Relaxed structures: Fm-3m NbN(100) on Fm-3m YP(100)

8 cells of NbN(100) on 5 of YP(100), with [010] along [01-3]; the film is strained by +1.8% and +1.8% in the plane and −0.4% along its normal. The learned potential PET-MAD placed the film on the substrate, for up to three pairs of terminations. DFT then relaxed up to 6 Å on each side of the interface, with the rest of the substrate held and the rest of the film rigid, and the same atoms of each slab alone.

The interface (48 N, 48 Nb, 25 P and 25 Y atoms), relaxed in r2SCAN+rVV10:
146
Lattice="4.009 8.018 0 -8.018 4.009 0 0 0 38.4" pbc="T T F"
P -2.004 2.008 6.671
P -6.013 6.017 6.671
P -2.004 6.017 6.671
P 2.005 6.017 6.671
P -2.004 10.026 6.671
Y -0.001 0.004 6.789
Y -4.01 4.013 6.789
Y -0.001 4.013 6.789
Y -4.01 8.022 6.789
Y -0.001 8.022 6.789
P -0.003 0.002 9.543
Y -2.005 2.006 9.517
P -4.012 4.011 9.543
P -0.003 4.011 9.543
Y -6.014 6.015 9.517
Y -2.005 6.015 9.517
Y 2.004 6.015 9.517
P -4.012 8.02 9.543
P -0.003 8.02 9.543
Y -2.005 10.024 9.517
Y 0 0 12.362
P -2.005 2.005 12.362
Y -4.009 4.009 12.362
Y 0 4.009 12.362
P -6.013 6.014 12.362
P -2.004 6.014 12.362
P 2.004 6.013 12.362
Y -4.009 8.018 12.362
Y 0 8.018 12.362
P -2.004 10.023 12.362
P -0.012 0.015 15.22
Y -2.015 1.986 15.177
P -4.002 4.031 15.184
P -0.003 3.989 15.189
Y -6.013 6.015 15.182
Y -1.988 6.033 15.177
Y 2.033 6 15.181
P -3.994 8.004 15.219
P 0.001 8.019 15.18
Y -2.031 10.038 15.183
Y 0.059 3.914 17.888
Y -4.055 4.106 17.873
Y 0.003 8.018 17.905
P 2.009 5.906 18.016
P -2.004 10.14 18.021
P -2.16 1.997 18.119
P -1.843 6.02 18.131
Y 3.873 7.945 18.077
Y -3.869 8.101 18.071
P -6.008 6.013 18.209
N 3.607 7.612 20.493
N -3.63 8.438 20.477
Nb 2.399 5.528 20.635
Nb -2.424 10.506 20.648
Nb 0.714 1.656 20.738
N -1.269 2.631 20.727
N 1.376 3.705 20.682
N -5.429 4.344 20.726
N -2.775 5.419 20.731
Nb -4.75 6.4 20.74
N 0.46 6.628 20.723
Nb -1.607 7.282 20.732
Nb 1.583 8.785 20.732
N -0.476 9.431 20.726
Nb -3.328 3.284 20.849
Nb -0.717 4.769 20.834
Nb 3.587 7.346 22.67
Nb -3.603 8.711 22.658
Nb -1.589 2.476 22.829
Nb 1.54 3.44 22.84
Nb -2.437 5.566 22.831
N -1.601 7.655 22.832
N 1.581 8.404 22.832
N 0.389 1.454 22.857
N -3.576 3.611 22.914
N -0.452 4.432 22.907
Nb -5.568 4.609 22.87
N 2.346 5.514 22.859
Nb 0.37 6.548 22.914
N -4.415 6.589 22.859
Nb -0.39 9.509 22.92
N -2.364 10.549 22.868
Nb 0.667 1.562 25.009
N -1.356 2.589 25.029
Nb -3.478 3.29 25.033
N 1.446 3.688 25.025
N -5.472 4.345 25.04
Nb -0.546 4.748 25.032
N -2.67 5.453 25.03
Nb 2.717 5.611 25.038
Nb -4.697 6.473 25.006
Nb -1.452 7.344 24.993
N 3.446 7.696 24.953
N -3.468 8.366 24.952
Nb 1.435 8.716 24.994
Nb -2.741 10.449 25.035
N 0.694 6.601 25.063
N -0.715 9.459 25.066
N 0.491 1.511 27.175
Nb -1.513 2.513 27.175
N -3.518 3.515 27.175
Nb 1.494 3.515 27.175
Nb -5.522 4.518 27.175
N -0.511 4.518 27.175
Nb -2.516 5.52 27.175
N 2.496 5.52 27.175
N -4.52 6.522 27.175
Nb 0.491 6.522 27.175
N -1.513 7.524 27.175
Nb 3.498 7.524 27.175
Nb -3.518 8.527 27.175
N 1.493 8.527 27.175
Nb -0.511 9.529 27.175
N -2.515 10.531 27.175
N -1.509 2.518 29.33
N 1.498 3.52 29.33
N -5.518 4.522 29.33
N -2.511 5.524 29.33
N 0.496 6.527 29.33
N 3.503 7.529 29.33
N -3.513 8.531 29.33
N -0.506 9.534 29.33
Nb 0.497 1.514 29.494
Nb -3.512 3.518 29.494
Nb -0.506 4.521 29.494
Nb 2.501 5.523 29.494
Nb -4.515 6.525 29.494
Nb -1.508 7.527 29.494
Nb 1.499 8.53 29.494
Nb -2.51 10.534 29.494
Nb -1.505 2.516 31.413
Nb 1.502 3.518 31.413
Nb -5.514 4.521 31.413
Nb -2.507 5.523 31.413
Nb 0.499 6.525 31.413
Nb 3.506 7.527 31.413
Nb -3.51 8.53 31.413
Nb -0.503 9.532 31.413
N 0.502 1.515 31.68
N -3.507 3.519 31.68
N -0.5 4.522 31.68
N 2.507 5.524 31.68
N -4.509 6.526 31.68
N -1.502 7.528 31.68
N 1.504 8.531 31.68
N -2.505 10.535 31.68

The strained slab of Fm-3m NbN(100) alone (48 N and 48 Nb atoms), relaxed in r2SCAN+rVV10:
96
Lattice="4.009 8.018 0 -8.018 4.009 0 0 0 25.6" pbc="T T F"
N -1.498 2.51 7.224
N 1.487 3.525 7.229
N -5.51 4.508 7.213
N -2.528 5.52 7.215
N 0.507 6.524 7.217
N 3.491 7.537 7.215
N -3.507 8.519 7.227
N -0.523 9.534 7.223
Nb 0.546 1.51 7.511
Nb -3.479 3.47 7.511
Nb -0.533 4.577 7.511
Nb 2.567 5.539 7.511
Nb -4.586 6.506 7.511
Nb -1.49 7.466 7.511
Nb 1.456 8.576 7.511
Nb -2.564 10.533 7.511
N 0.336 1.441 9.538
Nb -1.658 2.453 9.51
Nb 1.532 3.363 9.513
N -3.554 3.683 9.538
N -0.474 4.353 9.538
Nb -5.559 4.671 9.505
N 2.343 5.449 9.538
Nb -2.372 5.582 9.506
Nb 0.35 6.462 9.507
N -4.365 6.595 9.538
Nb 3.537 7.373 9.506
N -1.548 7.692 9.538
N 1.532 8.362 9.538
Nb -3.554 8.682 9.512
Nb -0.364 9.591 9.51
N -2.358 10.603 9.538
Nb 0.671 1.593 11.694
N -1.354 2.596 11.677
Nb -3.473 3.328 11.695
N 1.462 3.693 11.678
N -5.49 4.347 11.674
Nb -0.555 4.709 11.695
N -2.673 5.444 11.674
Nb 2.674 5.598 11.696
Nb -4.696 6.448 11.695
N 0.652 6.602 11.675
Nb -1.465 7.337 11.695
N 3.468 7.699 11.675
N -3.484 8.353 11.678
Nb 1.453 8.718 11.696
N -0.668 9.45 11.677
Nb -2.693 10.454 11.694
N 0.491 1.511 13.843
Nb -1.514 2.514 13.843
N -3.518 3.516 13.843
Nb 1.493 3.516 13.843
Nb -5.523 4.518 13.843
N -0.512 4.518 13.843
Nb -2.516 5.52 13.843
N 2.495 5.52 13.843
N -4.521 6.523 13.843
Nb 0.491 6.523 13.843
N -1.514 7.525 13.843
Nb 3.497 7.525 13.843
Nb -3.518 8.527 13.843
N 1.493 8.527 13.843
Nb -0.512 9.529 13.843
N -2.516 10.532 13.843
N -1.509 2.518 15.998
N 1.497 3.52 15.998
N -5.518 4.523 15.998
N -2.512 5.525 15.998
N 0.495 6.527 15.998
N 3.502 7.529 15.998
N -3.514 8.532 15.998
N -0.507 9.534 15.998
Nb 0.496 1.514 16.163
Nb -3.513 3.519 16.163
Nb -0.506 4.521 16.163
Nb 2.5 5.523 16.163
Nb -4.515 6.526 16.163
Nb -1.509 7.528 16.163
Nb 1.498 8.53 16.163
Nb -2.511 10.535 16.163
Nb -1.506 2.516 18.081
Nb 1.501 3.519 18.081
Nb -5.515 4.521 18.081
Nb -2.508 5.523 18.081
Nb 0.499 6.525 18.081
Nb 3.505 7.528 18.081
Nb -3.51 8.53 18.081
Nb -0.503 9.532 18.081
N 0.501 1.515 18.349
N -3.508 3.52 18.349
N -0.501 4.522 18.349
N 2.506 5.524 18.349
N -4.51 6.527 18.349
N -1.503 7.529 18.349
N 1.504 8.531 18.349
N -2.505 10.536 18.349
